Relaxed point defects in La2Mg16Al (R3m)

Each is one defect in a periodic cell, named by the atoms that it adds and removes. Nearby atoms may have rearranged, and its site needn't be the most stable one. Unless it was free, the lattice is the bulk crystal's, which may come from another functional.

One interstitial H atom (Al2HLa4Mg32), relaxed in r2SCAN with the lattice free:
39
Lattice="-5.1326 8.8825 0.0048 5.1326 8.8825 0.0048 0 29.6029 -10.115" pbc="T T T"
Mg -1.566 38.802 -9.974
Mg 1.559 38.802 -9.974
Mg -3.076 41.456 -9.996
Mg 3.069 41.456 -9.996
Mg -1.535 44.094 -9.995
Mg 1.528 44.094 -9.995
La -0.004 35.578 -9.949
Al -0.004 41.427 -8.439
Mg -2.542 28.138 -7.669
Mg 2.534 28.138 -7.669
Mg -0.004 32.504 -7.666
Mg -2.592 34.024 -7.472
Mg 2.585 34.024 -7.472
Mg -0.004 38.522 -7.422
Mg -0.004 26.67 -7.263
Mg -2.544 31.066 -7.254
Mg 2.537 31.066 -7.254
Mg -0.004 35.516 -6.31
La -0.004 23.681 -5.06
Mg -1.538 20.408 -4.925
Mg 1.531 20.408 -4.925
Mg -3.613 23.981 -4.944
Mg 3.606 23.981 -4.944
Mg -2.098 26.634 -4.942
Mg 2.091 26.634 -4.942
La -0.004 29.594 -4.847
Al -0.004 17.748 -3.398
Mg -0.004 8.807 -2.637
Mg -2.622 13.351 -2.612
Mg 2.614 13.351 -2.612
Mg -0.004 14.78 -2.425
Mg -2.555 19.234 -2.411
Mg 2.548 19.234 -2.411
Mg -2.529 16.279 -2.237
Mg 2.522 16.279 -2.237
Mg -0.004 20.737 -2.204
Mg -0.004 11.853 -1.241
H -0.004 8.206 -0.643
La -0.004 17.745 -0.002
